Relaxed structures from a DFT study of interstitial Ti in Si (Fd-3m)

They can include metastable forms and reference structures, such as a clean host or a free molecule. Learned potentials proposed many of the starting structures, and made any amorphous part.

A periodic cell (Si256Ti, charge +2, net moment 2 μB), relaxed in r2SCAN:
257
Lattice="-10.8885 10.8885 10.8885 10.8885 -10.8885 10.8885 10.8885 10.8885 -10.8885" pbc="T T T"
Si 8.239 10.886 -8.169
Si 6.881 9.451 -6.775
Si 10.892 5.44 -5.439
Si 8.212 8.12 -5.382
Si 5.425 10.907 -5.412
Si 6.789 6.786 -4.063
Si 12.251 6.807 -4.085
Si 9.546 9.543 -4.063
Si 6.817 12.261 -4.078
Si 4.1 14.997 -4.057
Si 5.445 2.719 -2.721
Si 2.723 5.442 -2.721
Si 8.17 5.435 -2.713
Si 13.611 5.446 -2.724
Si 5.445 8.167 -2.711
Si 10.897 8.162 -2.713
Si 2.723 10.889 -2.711
Si 8.165 10.887 -2.711
Si 5.443 13.609 -2.711
Si 2.715 16.347 -2.708
Si 4.083 1.36 -1.361
Si 9.522 1.366 -1.362
Si 1.362 4.081 -1.359
Si 6.801 4.08 -1.358
Si 12.242 4.09 -1.369
Si 4.078 6.804 -1.357
Si 9.525 6.807 -1.359
Si 1.358 9.523 -1.357
Si 6.804 9.528 -1.353
Si 4.083 12.248 -1.353
Si 1.363 14.969 -1.357
Si 5.443 -0.001 -0.001
Si 10.877 -0.001 0
Si 2.725 2.723 -0.001
Si 8.162 2.721 0.002
Si 13.603 2.729 -0.01
Si 5.444 5.445 0.001
Si 10.887 5.445 0.001
Si 0.008 5.453 -0.004
Si 2.722 8.168 0.003
Si 8.167 8.165 0.004
Si -0.001 10.889 0.002
Si 5.444 10.888 0.006
Si 2.721 13.61 0.005
Si 8.164 13.61 0.003
Si 0.002 16.33 0.002
Si 12.243 1.372 1.348
Si 17.769 1.392 1.285
Si 14.959 4.089 1.348
Si -1.34 20.394 1.34
Si 4.085 -1.359 1.363
Si 9.519 -1.361 1.362
Si 1.368 1.36 1.361
Si 6.802 1.361 1.361
Si -1.343 4.103 1.377
Si 4.083 4.084 1.361
Si 9.523 4.085 1.357
Si 1.363 6.809 1.365
Si 6.804 6.805 1.361
Si 12.246 6.809 1.357
Si -1.361 9.528 1.362
Si 4.083 9.527 1.364
Si 9.527 9.528 1.361
Si 1.361 12.247 1.362
Si 6.805 12.249 1.364
Si -1.357 14.965 1.359
Si 4.085 14.971 1.362
Si 1.367 17.689 1.359
Si 5.443 -2.723 2.722
Si 10.877 -2.722 2.721
Si 2.727 0.002 2.724
Si 8.159 -0.001 2.722
Si 13.578 0.018 2.741
Ti 16.319 0.013 2.735
Si 0.013 2.725 2.721
Si 5.443 2.722 2.721
Si 10.877 2.721 2.723
Si 16.313 2.754 2.741
Si 2.724 5.446 2.721
Si 8.164 5.444 2.723
Si 13.611 5.455 2.723
Si -0.002 8.167 2.722
Si 5.444 8.166 2.722
Si 10.888 8.168 2.723
Si -2.722 10.888 2.722
Si 2.721 10.887 2.723
Si 8.166 10.888 2.722
Si 0.001 13.607 2.723
Si 5.445 13.61 2.723
Si -2.719 16.319 2.724
Si 2.725 16.331 2.723
Si 0.012 19.051 2.724
Si 4.083 -4.083 4.082
Si 9.522 -4.084 4.088
Si 1.368 -1.361 4.083
Si 6.802 -1.362 4.083
Si 12.243 -1.374 4.095
Si -1.342 1.379 4.101
Si 4.085 1.363 4.085
Si 9.519 1.36 4.082
Si -4.071 4.089 4.095
Si 1.367 4.088 4.087
Si 6.803 4.082 4.081
Si 12.223 4.109 4.066
Si -1.361 6.809 4.088
Si 4.084 6.805 4.082
Si 9.52 6.812 4.079
Si -4.083 9.53 4.083
Si 1.359 9.527 4.083
Si 6.803 9.529 4.08
Si -1.362 12.248 4.082
Si 9.526 12.248 4.082
Si 4.081 12.251 4.081
Si -4.084 14.963 4.083
Si 1.36 14.971 4.079
Si -1.35 17.682 4.072
Si 14.874 1.458 4.18
Si 5.445 -5.443 5.441
Si 2.725 -2.723 5.445
Si 8.162 -2.721 5.444
Si 0.013 -0.001 5.447
Si 5.443 -0.001 5.444
Si 10.877 0.001 5.443
Si 2.724 2.723 5.446
Si 8.161 2.722 5.444
Si 0.001 5.446 5.443
Si 5.443 5.442 5.441
Si -2.725 8.169 5.444
Si 2.721 8.165 5.44
Si 8.161 8.17 5.443
Si -5.444 10.889 5.444
Si -0.002 10.887 5.441
Si 5.442 10.89 5.439
Si -2.722 13.606 5.445
Si 2.72 13.612 5.441
Si -5.444 16.318 5.447
Si 13.603 -2.732 5.451
Si -2.713 2.729 5.451
Si 13.526 2.806 5.528
Si 10.873 5.459 5.45
Si 6.801 -4.08 6.803
Si 12.242 -4.091 6.812
Si 4.083 -1.361 6.806
Si 9.523 -1.365 6.808
Si 14.96 -1.374 6.811
Si 12.223 1.344 6.831
Si 1.367 1.365 6.81
Si 6.803 1.358 6.804
Si -1.354 4.09 6.812
Si 4.086 4.083 6.805
Si 9.523 4.081 6.803
Si -4.08 6.809 6.808
Si 1.362 6.807 6.803
Si 6.807 6.8 6.798
Si 12.251 6.809 6.803
Si -6.804 9.528 6.804
Si -1.365 9.531 6.803
Si 4.083 9.527 6.797
Si 9.532 9.525 6.798
Si -4.084 12.249 6.806
Si 6.804 12.249 6.797
Si 1.356 12.253 6.799
Si -6.81 14.965 6.81
Si -1.364 14.969 6.804
Si 4.079 14.976 6.799
Si 10.892 -8.162 8.162
Si 8.17 -5.435 8.158
Si 5.444 -2.721 8.167
Si 10.887 -2.722 8.167
Si 2.724 -0.001 8.168
Si 8.164 0 8.166
Si 0.001 2.721 8.168
Si 5.443 2.718 8.165
Si 10.873 2.728 8.181
Si -2.723 5.445 8.167
Si 2.716 5.44 8.162
Si 8.163 5.442 8.164
Si -5.446 8.168 8.166
Si -0.01 8.162 8.157
Si 5.442 8.162 8.153
Si 10.89 8.168 8.164
Si -8.164 10.889 8.165
Si -2.724 10.888 8.167
Si 2.718 10.887 8.152
Si 8.17 10.89 8.153
Si -0.002 13.609 8.165
Si 5.444 13.614 8.152
Si 6.789 -6.786 9.509
Si 4.078 -4.079 9.526
Si 9.525 -4.081 9.529
Si 1.363 -1.357 9.531
Si 6.804 -1.361 9.527
Si -1.361 1.366 9.532
Si 4.084 1.36 9.528
Si 9.52 1.356 9.534
Si -4.08 4.085 9.531
Si 1.362 4.081 9.53
Si 6.807 4.076 9.522
Si -6.802 6.812 9.534
Si -1.364 6.807 9.529
Si 4.094 6.794 9.516
Si 9.537 6.795 9.517
Si -9.521 9.525 9.522
Si -4.084 9.528 9.527
Si 1.341 9.543 9.509
Si 6.826 9.506 9.505
Si 4.065 12.267 9.507
Si 8.212 -8.105 10.842
Si 2.659 8.12 10.842
Si 5.446 10.886 10.815
Si 5.445 -5.433 10.889
Si 2.722 -2.719 10.89
Si 8.167 -2.718 10.887
Si -0.002 0 10.889
Si 5.444 0 10.888
Si 2.721 2.718 10.888
Si 8.161 2.72 10.893
Si -5.446 5.444 10.89
Si -0.01 5.435 10.884
Si 5.442 5.431 10.885
Si -8.165 8.17 10.893
Si -2.727 8.165 10.887
Si 8.177 8.155 10.877
Si -10.876 10.89 10.885
Si 4.083 -1.358 12.249
Si 1.359 1.36 12.25
Si 4.083 4.075 12.25
Si 6.826 6.783 12.228
Si 4.052 9.451 12.173
Si 6.804 -4.075 12.25
Si 6.803 1.358 12.251
Si -1.365 4.08 12.254
Si -4.084 6.805 12.25
Si 1.341 6.786 12.265
Si 8.165 -5.433 13.609
Si 5.444 -2.716 13.61
Si 2.721 0 13.61
Si -0.002 2.719 13.61
Si 5.442 2.717 13.612
Si -2.724 5.445 13.61
Si 2.718 5.43 13.61
Si 5.446 8.093 13.608
Si 4.083 -4.075 14.971
Si 1.361 -1.36 14.969
Si 4.081 1.358 14.974
Si -4.084 4.084 14.971
Si 1.356 4.076 14.975
Si 4.065 6.785 14.989
Si 5.443 -5.434 16.332
Si 2.721 -2.717 16.333
Si 0.001 0.001 16.329
Si -2.722 2.723 16.329
Si 2.72 2.719 16.334
Si -0.002 5.442 16.332
Si 1.36 1.357 17.694
Si -1.364 4.081 17.692
Si -1.35 1.349 20.405

A periodic cell (Si256Ti, charge +1, net moment 3 μB), relaxed in r2SCAN:
257
Lattice="-10.8885 10.8885 10.8885 10.8885 -10.8885 10.8885 10.8885 10.8885 -10.8885" pbc="T T T"
Si 10.888 10.887 -10.888
Si 9.527 9.527 -9.527
Si 10.888 8.168 -8.166
Si 8.166 10.888 -8.167
Si 9.528 6.807 -6.806
Si 6.805 9.528 -6.807
Si 9.527 12.248 -6.805
Si 10.885 5.449 -5.441
Si 8.169 8.169 -5.447
Si 9.527 4.085 -4.081
Si 14.973 4.091 -4.075
Si 6.812 6.803 -4.09
Si 12.248 6.807 -4.082
Si 9.529 9.528 -4.084
Si 6.806 12.249 -4.084
Si 5.442 2.72 -2.72
Si 10.885 2.725 -2.717
Si 16.33 2.721 -2.72
Si 8.167 5.446 -2.72
Si 13.607 5.448 -2.718
Si 5.459 8.179 -2.738
Si 10.888 8.168 -2.721
Si 2.733 10.901 -2.731
Si 8.17 10.891 -2.725
Si 5.449 13.616 -2.727
Si 2.724 16.337 -2.725
Si 4.082 1.359 -1.361
Si 9.528 1.36 -1.359
Si 14.97 1.361 -1.359
Si 6.812 4.076 -1.363
Si 12.248 4.084 -1.359
Si 17.691 4.082 -1.36
Si 4.132 6.756 -1.41
Si 9.528 6.806 -1.36
Si 6.813 9.529 -1.362
Si 4.089 12.256 -1.367
Si 1.362 14.98 -1.362
Si 2.786 8.101 -0.065
Si 5.443 0 0.002
Si 10.888 0 0.002
Si 16.331 -0.001 0
Si 2.72 2.718 0.001
Si 8.169 2.719 0.003
Si 13.608 2.722 0
Si 19.051 2.718 -0.002
Si 5.459 5.428 0.013
Si 10.888 5.445 0.002
Si 16.327 5.441 -0.002
Si 8.169 8.167 0.001
Si 13.608 8.167 0.001
Si 5.452 10.901 -0.012
Si 2.733 13.62 -0.012
Si 0 16.337 0.001
Si 4.082 -1.361 1.361
Si 9.527 -1.361 1.361
Si 14.97 -1.361 1.361
Si 1.36 1.358 1.361
Si 6.805 1.359 1.361
Si 12.249 1.361 1.361
Si 17.692 1.359 1.361
Si 4.083 4.075 1.363
Si 9.529 4.082 1.362
Si 14.969 4.082 1.361
Si 1.36 6.759 1.361
Si 6.813 6.804 1.363
Si 12.249 6.806 1.361
Ti 1.36 9.528 1.361
Si 4.129 9.528 1.361
Si 9.53 9.527 1.361
Si 1.36 12.296 1.361
Si 6.813 12.251 1.36
Si -1.363 14.98 1.363
Si 4.083 14.98 1.36
Si 1.36 17.697 1.361
Si 5.443 -2.722 2.721
Si 10.888 -2.722 2.721
Si 16.331 -2.721 2.722
Si 2.721 -0.001 2.722
Si 8.166 -0.001 2.722
Si 13.609 0 2.721
Si 0 2.718 2.722
Si 5.446 2.718 2.725
Si 10.889 2.722 2.722
Si 16.328 2.719 2.719
Si 2.733 5.435 2.735
Si 8.17 5.441 2.725
Si 13.609 5.445 2.721
Si 5.452 8.154 2.734
Si 10.889 8.167 2.722
Si -2.732 10.901 2.734
Si 8.169 10.888 2.722
Si -0.013 13.62 2.734
Si 5.459 13.627 2.71
Si -2.726 16.337 2.725
Si 2.72 16.337 2.722
Si -0.066 8.101 2.788
Si 2.786 10.954 2.788
Si 4.082 -4.081 4.083
Si 9.528 -4.082 4.081
Si 14.97 -4.083 4.082
Si 1.36 -1.361 4.083
Si 6.803 -1.361 4.081
Si 12.249 -1.361 4.08
Si 4.081 1.359 4.082
Si 9.527 1.361 4.082
Si 14.969 1.36 4.081
Si 1.362 4.075 4.085
Si 6.806 4.082 4.083
Si 12.249 4.084 4.081
Si 17.685 4.076 4.086
Si -1.411 6.756 4.133
Si 4.089 6.799 4.09
Si 9.529 6.806 4.082
Si 14.969 6.806 4.083
Si 1.36 9.527 4.13
Si 6.813 9.526 4.085
Si -1.368 12.256 4.09
Si 4.132 12.299 4.133
Si 1.358 14.98 4.085
Si 5.442 -5.442 5.443
Si 16.33 -5.443 5.443
Si 2.72 -2.722 5.444
Si 8.162 -2.724 5.44
Si 13.609 -2.721 5.441
Si 0 0 5.444
Si 5.44 -0.003 5.441
Si 10.888 -0.001 5.441
Si 16.335 0.002 5.44
Si -2.722 2.72 5.443
Si 2.724 2.718 5.447
Si 8.167 2.721 5.443
Si 13.612 2.725 5.44
Si 5.449 5.439 5.45
Si 10.891 5.448 5.441
Si 8.17 8.164 5.448
Si -2.728 13.616 5.45
Si 0.012 5.428 5.461
Si -2.739 8.179 5.46
Si 2.733 8.154 5.453
Si -0.013 10.901 5.453
Si 5.459 10.876 5.461
Si 2.709 13.627 5.461
Si 6.803 -4.082 6.804
Si 12.247 -4.084 6.797
Si 4.08 -1.361 6.804
Si 9.525 -1.363 6.797
Si 14.972 -1.359 6.797
Si 1.36 1.359 6.807
Si 6.797 1.364 6.798
Si 12.25 1.362 6.797
Si -1.365 4.076 6.813
Si 4.082 4.082 6.807
Si 9.524 4.091 6.798
Si 14.97 4.085 6.804
Si -4.092 6.803 6.813
Si 1.362 6.804 6.814
Si 6.806 6.806 6.807
Si 12.249 6.807 6.804
Si -6.808 9.528 6.807
Si -1.363 9.529 6.814
Si 4.083 9.526 6.814
Si 9.529 9.527 6.807
Si -4.086 12.249 6.807
Si 1.358 12.251 6.814
Si 6.812 12.252 6.813
Si 13.597 -5.46 8.151
Si 8.16 -5.449 8.161
Si 5.439 -2.724 8.164
Si 10.876 -2.734 8.158
Si 2.721 -0.001 8.167
Si 8.149 -0.012 8.151
Si 0.002 2.719 8.17
Si 5.442 2.721 8.168
Si 10.9 2.738 8.151
Si -2.722 5.446 8.168
Si 2.724 5.441 8.171
Si 8.167 5.446 8.168
Si -5.449 8.169 8.17
Si 0 8.167 8.17
Si 5.446 8.164 8.171
Si 10.889 8.167 8.167
Si -8.169 10.888 8.167
Si -2.726 10.891 8.171
Si 2.72 10.888 8.17
Si 8.169 10.886 8.17
Si 9.528 -9.529 9.529
Si 12.247 -6.814 9.527
Si 4.08 -4.082 9.529
Si 9.52 -4.09 9.521
Si 1.36 -1.361 9.528
Si 6.796 -1.363 9.527
Si 12.249 -1.361 9.481
Si -1.36 1.36 9.529
Si 4.08 1.361 9.528
Si 9.477 1.41 9.478
Si -4.083 4.085 9.528
Si 1.36 4.082 9.53
Si 6.797 4.091 9.525
Si -6.807 6.807 9.529
Si -1.362 6.806 9.529
Si 4.081 6.807 9.53
Si 9.527 6.807 9.528
Si -9.528 9.527 9.528
Si -4.085 9.528 9.53
Si 1.36 9.528 9.531
Si 6.805 9.527 9.53
Si 10.822 0.065 10.823
Si 10.875 -5.453 10.877
Si 8.156 -2.734 10.877
Si 0.001 0 10.889
Si 5.439 -0.001 10.889
Si -2.719 2.725 10.886
Si 2.721 2.722 10.89
Si 8.149 2.738 10.901
Si -5.442 5.449 10.886
Si 0 5.445 10.889
Si 5.44 5.448 10.892
Si -8.168 8.168 10.889
Si -2.722 8.168 10.889
Si 2.721 8.167 10.89
Si 8.166 8.167 10.89
Si 9.525 -6.814 12.248
Si 6.796 -4.084 12.248
Si 4.079 -1.361 12.25
Si 9.48 -1.361 12.25
Si 1.36 1.361 12.25
Si -1.36 4.084 12.25
Si -4.083 6.807 12.25
Si 1.36 6.806 12.25
Si 6.796 1.362 12.252
Si 4.08 4.084 12.25
Si 6.803 6.807 12.25
Si 8.149 -5.46 13.598
Si 5.44 -2.721 13.61
Si 2.72 0 13.611
Si -0.001 2.722 13.609
Si 5.439 2.725 13.613
Si -2.72 5.448 13.608
Si 2.72 5.445 13.611
Si 1.36 -1.361 14.972
Si 6.796 -1.359 14.973
Si -1.36 1.361 14.972
Si 4.08 1.36 14.971
Si -4.077 4.091 14.975
Si 1.36 4.082 14.97
Si 6.803 4.085 14.971
Si 5.442 -5.443 16.331
Si 2.721 -2.721 16.332
Si -0.001 -0.001 16.332
Si 5.439 0.002 16.336
Si -2.721 2.721 16.332
Si 2.718 2.719 16.33
Si -0.003 5.441 16.328
Si 1.36 1.359 17.693
Si -1.361 4.082 17.693
Si 4.085 4.076 17.686
Si -0.003 2.718 19.052

A periodic cell (Si256Ti, net moment 2 μB), relaxed in r2SCAN:
257
Lattice="-10.8885 10.8885 10.8885 10.8885 -10.8885 10.8885 10.8885 10.8885 -10.8885" pbc="T T T"
Si 10.887 10.887 -10.887
Si 9.527 9.527 -9.526
Si 10.889 8.166 -8.167
Si 8.166 10.888 -8.167
Si 9.528 6.806 -6.807
Si 14.969 6.804 -6.806
Si 6.805 9.528 -6.806
Si 12.248 9.527 -6.806
Si 10.885 5.445 -5.443
Si 16.33 5.445 -5.445
Si 8.17 8.168 -5.448
Si 13.607 8.165 -5.445
Si 5.445 10.891 -5.446
Si 9.525 4.085 -4.081
Si 14.97 4.088 -4.078
Si 6.811 6.805 -4.09
Si 12.246 6.805 -4.083
Si 9.527 9.528 -4.084
Si 6.806 12.251 -4.084
Si 4.084 14.973 -4.084
Si 5.441 2.722 -2.719
Si 10.885 2.727 -2.716
Si 16.329 2.72 -2.721
Si 8.166 5.446 -2.72
Si 13.606 5.446 -2.719
Si 5.458 8.18 -2.737
Si 10.886 8.167 -2.721
Si 2.728 10.896 -2.721
Si 8.168 10.891 -2.724
Si 5.446 13.614 -2.725
Si 2.723 16.335 -2.724
Si 4.08 1.362 -1.358
Si 9.527 1.362 -1.358
Si 6.809 4.079 -1.36
Si 12.246 4.086 -1.357
Si 17.691 4.081 -1.361
Si 4.125 6.765 -1.403
Si 9.525 6.807 -1.359
Si 14.968 6.806 -1.361
Si 6.809 9.532 -1.359
Si 12.248 9.526 -1.36
Si 4.086 12.254 -1.365
Si 1.365 14.976 -1.359
Si 1.359 20.415 -1.36
Si 2.772 8.082 -0.05
Si 5.441 0 0.003
Si 10.887 -0.001 0.001
Si 2.719 2.723 0.002
Si 8.168 2.72 0.004
Si 13.607 2.72 0
Si 19.05 2.716 -0.002
Si 5.455 5.433 0.013
Si 10.886 5.446 0.003
Si 16.326 5.441 -0.002
Si 8.165 8.168 0.002
Si 13.609 8.166 0.001
Si 5.443 10.896 -0.007
Si 2.729 13.61 -0.006
Si 0 16.332 0.002
Si 1.373 6.738 1.348
Si 4.081 -1.362 1.362
Si 9.527 -1.362 1.362
Si 14.97 -1.362 1.362
Si 1.36 1.359 1.362
Si 6.807 1.357 1.364
Si 12.247 1.36 1.362
Si 17.69 1.358 1.36
Si 4.084 4.077 1.367
Si 9.526 4.083 1.364
Si 14.967 4.081 1.36
Si 6.806 6.808 1.367
Si 12.248 6.806 1.362
Ti 1.353 9.52 1.369
Si 4.097 9.536 1.353
Si 9.527 9.529 1.36
Si 6.809 12.248 1.357
Si 1.368 12.265 1.354
Si -1.359 14.973 1.367
Si 4.081 14.977 1.357
Si 1.361 17.694 1.36
Si 5.443 -2.723 2.722
Si 10.889 -2.72 2.723
Si 16.331 -2.721 2.724
Si 2.72 -0.001 2.723
Si 8.167 -0.003 2.724
Si 13.611 0.001 2.722
Si 0 2.722 2.721
Si 5.448 2.716 2.725
Si 10.888 2.722 2.724
Si 16.331 2.722 2.719
Si 2.733 5.434 2.735
Si 8.166 5.444 2.725
Si 13.61 5.445 2.722
Si 5.436 8.163 2.726
Si 10.887 8.168 2.721
Si -2.733 10.901 2.735
Si 8.165 10.887 2.721
Si -0.004 13.603 2.726
Si 5.459 13.626 2.709
Si -2.724 16.333 2.725
Si 2.719 16.332 2.721
Si -0.048 8.12 2.769
Si 2.772 10.94 2.807
Si 9.528 -4.081 4.083
Si 14.969 -4.082 4.085
Si 6.804 -1.363 4.084
Si 12.25 -1.36 4.083
Si -1.361 1.361 4.082
Si 4.083 1.358 4.083
Si 9.528 1.359 4.085
Si 14.972 1.363 4.082
Si 1.366 4.076 4.087
Si 6.806 4.081 4.085
Si 12.25 4.084 4.083
Si 17.691 4.081 4.084
Si -1.392 6.775 4.113
Si 4.086 6.799 4.09
Si 9.527 6.807 4.082
Si 6.806 9.522 4.081
Si 12.248 9.527 4.083
Si 9.525 12.248 4.082
Si -1.369 12.254 4.091
Si 4.125 12.293 4.124
Si -4.086 14.973 4.085
Si 1.355 14.973 4.081
Si 1.373 9.541 4.151
Si 10.885 -5.445 5.444
Si 16.33 -5.443 5.444
Si 8.165 -2.724 5.444
Si 13.608 -2.721 5.445
Si 0 0 5.444
Si 5.441 -0.003 5.442
Si 10.889 -0.002 5.445
Si -2.721 2.722 5.443
Si 2.724 2.716 5.448
Si 8.167 2.72 5.444
Si 13.612 2.724 5.443
Si 5.446 5.441 5.448
Si 10.889 5.448 5.441
Si 8.166 8.164 5.445
Si 10.886 10.886 5.443
Si -2.727 13.614 5.448
Si 8.166 13.609 5.443
Si 0.013 5.436 5.453
Si -2.731 8.18 5.453
Si 2.733 8.154 5.454
Si -0.014 10.901 5.455
Si 5.454 10.876 5.456
Si 2.708 13.622 5.456
Si 6.802 -4.084 6.804
Si 12.243 -4.08 6.804
Si 4.078 -1.363 6.803
Si 9.529 -1.366 6.804
Si 14.969 -1.356 6.801
Si 1.362 1.358 6.808
Si 6.8 1.361 6.801
Si 12.254 1.36 6.801
Si -1.362 4.081 6.808
Si 4.083 4.081 6.808
Si 9.526 4.09 6.799
Si -4.086 6.805 6.807
Si 1.366 6.802 6.813
Si 6.806 6.804 6.808
Si 12.25 6.806 6.805
Si -6.809 9.529 6.808
Si -1.365 9.533 6.813
Si 4.084 9.522 6.812
Si 9.526 9.525 6.806
Si 6.809 12.249 6.81
Si -4.086 12.25 6.808
Si 1.354 12.251 6.812
Si 13.597 -5.456 8.156
Si 8.162 -5.448 8.163
Si 5.437 -2.724 8.162
Si 10.884 -2.726 8.174
Si 2.721 -0.003 8.169
Si 8.154 -0.013 8.156
Si 0.002 2.722 8.167
Si 5.443 2.72 8.169
Si 10.901 2.737 8.152
Si -2.721 5.446 8.167
Si 2.724 5.441 8.173
Si 8.167 5.445 8.169
Si -5.446 8.169 8.167
Si 0 8.168 8.167
Si 5.448 8.164 8.173
Si 10.888 8.165 8.167
Si -8.17 10.889 8.169
Si -2.727 10.891 8.173
Si 2.719 10.887 8.166
Si 8.168 10.885 8.169
Si 12.243 -6.812 9.526
Si 9.519 -4.09 9.524
Si 6.798 -1.367 9.526
Si 12.256 -1.354 9.513
Si -1.361 1.363 9.526
Si 4.083 1.359 9.53
Si 9.487 1.404 9.485
Si -4.083 4.085 9.526
Si 1.362 4.081 9.531
Si 6.8 4.088 9.528
Si -6.805 6.807 9.526
Si -1.361 6.807 9.527
Si 4.083 6.806 9.531
Si 9.528 6.804 9.53
Si -4.086 9.529 9.531
Si 1.36 9.527 9.529
Si 6.807 9.525 9.531
Si 4.08 12.247 9.527
Si 9.527 12.247 9.527
Si 10.804 0.051 10.838
Si 10.874 -5.454 10.877
Si 8.155 -2.735 10.877
Si -0.001 0.001 10.888
Si 5.444 -0.002 10.891
Si -2.721 2.724 10.887
Si 2.721 2.72 10.891
Si 8.154 2.733 10.902
Si -5.443 5.447 10.887
Si 0 5.445 10.889
Si 5.441 5.446 10.892
Si -8.166 8.167 10.888
Si -2.723 8.167 10.889
Si 2.72 8.166 10.89
Si 8.167 8.165 10.892
Si 5.441 10.886 10.889
Si 9.523 -6.813 12.244
Si 6.797 -4.086 12.244
Si 4.08 -1.361 12.25
Si 9.46 -1.348 12.237
Si -1.361 4.084 12.249
Si -4.083 6.806 12.249
Si 1.36 1.36 12.251
Si 6.798 1.363 12.256
Si 4.078 4.086 12.252
Si 1.359 6.806 12.251
Si 6.804 6.805 12.253
Si 8.157 -5.452 13.597
Si 5.443 -2.721 13.61
Si 2.72 -0.001 13.611
Si -0.002 2.722 13.61
Si 5.437 2.727 13.613
Si -2.719 5.449 13.609
Si 2.718 5.446 13.612
Si 4.082 -4.082 14.971
Si 6.797 -1.355 14.975
Si 4.08 1.362 14.972
Si -4.077 4.09 14.972
Si 1.358 4.083 14.972
Si 5.443 -5.442 16.331
Si 2.721 -2.721 16.333
Si 5.437 0.002 16.337
Si 2.718 2.72 16.331
Si 1.358 1.357 17.692
Si -1.363 4.081 17.693
Si 4.082 4.079 17.69
Si -0.003 2.716 19.051
